Relaxed structures from a DFT study of Cu at the Σ11 (113)[1-10] symmetric tilt grain boundary in fcc Ir

They can include metastable forms and reference structures, such as a clean host or a free molecule. Learned potentials proposed many of the starting structures, and made any amorphous part.

A slab (1 Cu and 154 Ir atoms), relaxed in r2SCAN with the first 21 atoms held:
155
Lattice="9.5158 -4.5086 0 0 9.0173 0 0 0 37.1" pbc="T T F"
Ir 2.036 0.199 17.839
Ir 4.755 0.199 17.839
Ir 7.474 0.199 17.839
Ir 0.677 4.708 17.839
Ir 3.396 4.707 17.839
Ir 6.114 4.707 17.839
Ir 8.833 4.707 17.839
Ir 7.474 -2.278 19.133
Ir 0.677 2.231 19.133
Ir 3.396 2.231 19.133
Ir 6.114 2.231 19.133
Ir 8.833 2.231 19.133
Ir 2.036 6.739 19.133
Ir 4.755 6.739 19.133
Ir 2.036 0.206 20.416
Ir 4.755 0.206 20.416
Ir 7.474 0.206 20.416
Ir 0.677 4.715 20.416
Ir 3.396 4.715 20.416
Ir 6.114 4.715 20.416
Ir 8.833 4.715 20.416
Cu 2.035 0.355 5.424
Ir 4.773 -2.216 6.48
Ir 7.475 -2.207 6.488
Ir 0.677 2.312 6.475
Ir 3.396 2.312 6.475
Ir 6.113 2.301 6.487
Ir 8.815 2.292 6.48
Ir 2.037 6.83 6.462
Ir 0.627 -0.198 7.43
Ir 3.44 -0.198 7.432
Ir 6.128 -0.185 7.391
Ir 8.83 -0.18 7.382
Ir 2.033 4.338 7.39
Ir 4.753 4.328 7.385
Ir 7.456 4.323 7.392
Ir 6.117 -2.695 8.665
Ir 8.836 -2.697 8.663
Ir 2.036 1.819 8.664
Ir 4.752 1.812 8.662
Ir 7.471 1.814 8.665
Ir 0.679 6.327 8.656
Ir 3.394 6.327 8.655
Ir 2.037 -0.616 9.798
Ir 4.758 -0.616 9.791
Ir 7.477 -0.617 9.795
Ir 0.676 3.893 9.786
Ir 3.398 3.893 9.786
Ir 6.113 3.891 9.796
Ir 8.832 3.893 9.792
Ir 7.474 -3.076 10.946
Ir 0.677 1.433 10.943
Ir 3.392 1.433 10.943
Ir 6.111 1.433 10.946
Ir 8.832 1.432 10.94
Ir 2.035 5.941 10.937
Ir 4.755 5.941 10.94
Ir 3.399 -1.026 12.099
Ir 6.118 -1.027 12.103
Ir 8.833 -1.026 12.097
Ir 2.035 3.484 12.096
Ir 4.753 3.483 12.097
Ir 7.469 3.481 12.103
Ir 0.673 7.991 12.099
Ir 8.834 -3.484 13.276
Ir 2.036 1.025 13.275
Ir 4.754 1.025 13.276
Ir 7.474 1.025 13.272
Ir 0.677 5.534 13.272
Ir 3.395 5.534 13.273
Ir 6.114 5.534 13.273
Ir 4.755 -1.438 14.425
Ir 7.475 -1.439 14.428
Ir 0.677 3.071 14.425
Ir 3.394 3.071 14.425
Ir 6.112 3.069 14.429
Ir 8.832 3.071 14.426
Ir 2.036 7.58 14.424
Ir 0.675 0.618 15.578
Ir 3.395 0.618 15.578
Ir 6.114 0.617 15.579
Ir 8.833 0.617 15.577
Ir 2.035 5.127 15.577
Ir 4.754 5.127 15.577
Ir 7.472 5.126 15.579
Ir 6.116 -1.841 16.787
Ir 8.834 -1.841 16.786
Ir 2.037 2.667 16.788
Ir 4.756 2.668 16.786
Ir 7.475 2.667 16.787
Ir 0.678 7.176 16.787
Ir 3.397 7.176 16.787
Ir 6.114 -1.836 21.468
Ir 8.833 -1.836 21.468
Ir 2.036 2.672 21.469
Ir 4.754 2.672 21.468
Ir 7.473 2.672 21.468
Ir 0.676 7.181 21.468
Ir 3.395 7.181 21.468
Ir 0.677 0.623 22.69
Ir 3.395 0.623 22.69
Ir 6.114 0.623 22.69
Ir 8.833 0.623 22.69
Ir 2.036 5.132 22.691
Ir 4.755 5.132 22.691
Ir 7.474 5.132 22.69
Ir 4.755 -1.432 23.815
Ir 7.474 -1.432 23.815
Ir 0.677 3.076 23.815
Ir 3.396 3.076 23.815
Ir 6.115 3.076 23.815
Ir 8.833 3.076 23.815
Ir 2.036 7.585 23.815
Ir 8.833 -3.48 25.004
Ir 2.036 1.029 25.004
Ir 4.755 1.029 25.004
Ir 7.474 1.029 25.004
Ir 0.677 5.538 25.004
Ir 3.396 5.537 25.004
Ir 6.114 5.538 25.004
Ir 3.394 -1.021 26.151
Ir 6.113 -1.021 26.151
Ir 8.832 -1.021 26.151
Ir 2.035 3.487 26.151
Ir 4.754 3.487 26.151
Ir 7.473 3.487 26.151
Ir 0.676 7.996 26.151
Ir 7.474 -3.069 27.312
Ir 0.677 1.44 27.312
Ir 3.396 1.44 27.312
Ir 6.115 1.44 27.312
Ir 8.834 1.44 27.312
Ir 2.037 5.949 27.312
Ir 4.755 5.949 27.312
Ir 2.037 -0.64 28.427
Ir 4.755 -0.64 28.427
Ir 7.474 -0.64 28.427
Ir 0.677 3.869 28.427
Ir 3.396 3.869 28.427
Ir 6.115 3.869 28.427
Ir 8.834 3.869 28.427
Ir 6.112 -2.63 29.716
Ir 8.831 -2.63 29.716
Ir 2.034 1.878 29.716
Ir 4.753 1.879 29.716
Ir 7.472 1.879 29.716
Ir 0.675 6.387 29.716
Ir 3.394 6.387 29.716
Ir 0.677 -0.146 30.603
Ir 3.396 -0.146 30.603
Ir 6.115 -0.146 30.603
Ir 8.833 -0.146 30.603
Ir 2.036 4.363 30.603
Ir 4.755 4.363 30.603
Ir 7.474 4.363 30.603

A slab (1 Cu and 153 Ir atoms), relaxed in r2SCAN with the first 21 atoms held:
154
Lattice="9.5158 -4.5086 0 0 9.0173 0 0 0 37.1" pbc="T T F"
Ir 2.036 0.199 17.839
Ir 4.755 0.199 17.839
Ir 7.474 0.199 17.839
Ir 0.677 4.708 17.839
Ir 3.396 4.707 17.839
Ir 6.114 4.707 17.839
Ir 8.833 4.707 17.839
Ir 7.474 -2.278 19.133
Ir 0.677 2.231 19.133
Ir 3.396 2.231 19.133
Ir 6.114 2.231 19.133
Ir 8.833 2.231 19.133
Ir 2.036 6.739 19.133
Ir 4.755 6.739 19.133
Ir 2.036 0.206 20.416
Ir 4.755 0.206 20.416
Ir 7.474 0.206 20.416
Ir 0.677 4.715 20.416
Ir 3.396 4.715 20.416
Ir 6.114 4.715 20.416
Ir 8.833 4.715 20.416
Ir 4.755 -2.202 6.493
Ir 7.474 -2.201 6.492
Ir 0.677 2.307 6.492
Ir 3.395 2.307 6.492
Ir 6.114 2.307 6.492
Ir 8.833 2.307 6.492
Ir 2.036 6.816 6.492
Ir 0.674 -0.18 7.389
Ir 3.393 -0.18 7.389
Ir 6.112 -0.18 7.389
Ir 8.83 -0.18 7.388
Ir 2.033 4.329 7.389
Ir 4.752 4.329 7.389
Ir 7.471 4.329 7.388
Ir 6.114 -2.696 8.665
Ir 8.833 -2.696 8.665
Ir 2.036 1.813 8.665
Ir 4.754 1.812 8.665
Ir 7.473 1.813 8.665
Ir 0.676 6.321 8.665
Ir 3.395 6.321 8.665
Ir 2.037 -0.616 9.792
Ir 4.756 -0.616 9.792
Ir 7.475 -0.616 9.792
Ir 0.678 3.892 9.792
Ir 3.397 3.892 9.792
Ir 6.115 3.892 9.792
Ir 8.834 3.892 9.792
Ir 7.472 -3.076 10.943
Ir 0.675 1.433 10.942
Ir 3.394 1.432 10.943
Ir 6.113 1.432 10.942
Ir 8.832 1.433 10.942
Ir 2.035 5.941 10.943
Ir 4.754 5.941 10.943
Ir 3.395 -1.027 12.098
Ir 6.113 -1.027 12.098
Ir 8.832 -1.027 12.097
Ir 2.035 3.482 12.098
Ir 4.754 3.482 12.098
Ir 7.473 3.482 12.097
Ir 0.676 7.99 12.097
Ir 8.833 -3.484 13.275
Ir 2.036 1.024 13.275
Ir 4.755 1.024 13.275
Ir 7.474 1.025 13.275
Ir 0.677 5.533 13.275
Ir 3.396 5.533 13.275
Ir 6.114 5.533 13.275
Ir 4.755 -1.438 14.425
Ir 7.473 -1.438 14.425
Ir 0.676 3.071 14.425
Ir 3.395 3.07 14.425
Ir 6.114 3.071 14.425
Ir 8.832 3.071 14.425
Ir 2.035 7.579 14.425
Ir 0.675 0.618 15.578
Ir 3.394 0.617 15.579
Ir 6.114 0.618 15.578
Ir 8.832 0.618 15.578
Ir 2.036 5.126 15.578
Ir 4.754 5.126 15.578
Ir 7.473 5.126 15.578
Ir 6.114 -1.841 16.786
Ir 8.835 -1.841 16.788
Ir 2.037 2.667 16.787
Ir 4.756 2.667 16.787
Ir 7.475 2.667 16.788
Ir 0.679 7.176 16.785
Ir 3.397 7.176 16.787
Ir 6.115 -1.837 21.467
Ir 8.839 -1.835 21.48
Ir 2.037 2.671 21.465
Ir 4.754 2.671 21.465
Ir 7.468 2.673 21.479
Ir 0.676 7.18 21.467
Ir 3.395 7.181 21.469
Ir 0.679 0.624 22.688
Ir 3.395 0.622 22.692
Ir 6.112 0.624 22.688
Ir 8.831 0.622 22.689
Ir 2.037 5.13 22.69
Ir 4.754 5.13 22.691
Ir 7.476 5.131 22.689
Ir 4.756 -1.434 23.812
Ir 7.473 -1.434 23.808
Ir 0.681 3.078 23.821
Ir 3.396 3.077 23.818
Ir 6.111 3.078 23.821
Ir 8.834 3.075 23.808
Ir 2.036 7.583 23.812
Ir 8.839 -3.487 25.006
Ir 2.045 1.032 25.009
Ir 4.747 1.031 25.008
Ir 7.468 1.022 25.006
Ir 0.678 5.538 25.003
Ir 3.395 5.537 25.018
Ir 6.114 5.537 25.002
Ir 6.112 -1.022 26.142
Ir 8.828 -1.023 26.14
Ir 2.024 3.487 26.145
Ir 4.765 3.486 26.146
Ir 7.478 3.486 26.142
Ir 0.677 7.997 26.141
Ir 3.395 -1.025 26.154
Ir 7.477 -3.067 27.303
Ir 3.396 1.447 27.329
Ir 8.831 1.441 27.302
Ir 0.691 1.451 27.313
Ir 6.1 1.451 27.312
Ir 2.037 5.944 27.311
Ir 4.753 5.943 27.313
Ir 2.02 -0.648 28.421
Ir 4.772 -0.648 28.422
Ir 7.475 -0.642 28.422
Ir 0.659 3.881 28.415
Cu 3.396 3.867 28.358
Ir 6.132 3.882 28.416
Ir 8.834 3.866 28.422
Ir 6.103 -2.649 29.696
Ir 8.823 -2.631 29.718
Ir 2.027 1.907 29.732
Ir 4.761 1.908 29.735
Ir 7.481 1.878 29.716
Ir 3.395 6.35 29.696
Ir 0.686 6.369 29.698
Ir 2.051 4.316 30.545
Ir 4.741 4.315 30.547
Ir 8.834 -0.156 30.6
Ir 0.698 -0.129 30.586
Ir 3.396 -0.136 30.565
Ir 6.094 -0.129 30.586
Ir 7.474 4.353 30.6
